Relaxed crystal structures

TiAl (Cmcm), relaxed in r2SCAN:
{"group": "Cmcm", "cell": {"a": 3.002, "b": 10.435, "c": 4.172}, "sites": [["Ti", "4c", 0, 0.1672, 0.25], ["Al", "4c", 0, 0.4277, 0.25]]}

NaSn (Cmcm), relaxed in r2SCAN:
{"group": "Cmcm", "cell": {"a": 3.848, "b": 12.318, "c": 4.679}, "sites": [["Na", "4c", 0, 0.1616, 0.25], ["Sn", "4c", 0, 0.4271, 0.25]]}

BaAl (Cmcm), relaxed in PBEsol:
{"group": "Cmcm", "cell": {"a": 5.299, "b": 11.637, "c": 4.629}, "sites": [["Ba", "4c", 0, 0.1453, 0.25], ["Al", "4c", 0, 0.4483, 0.25]]}
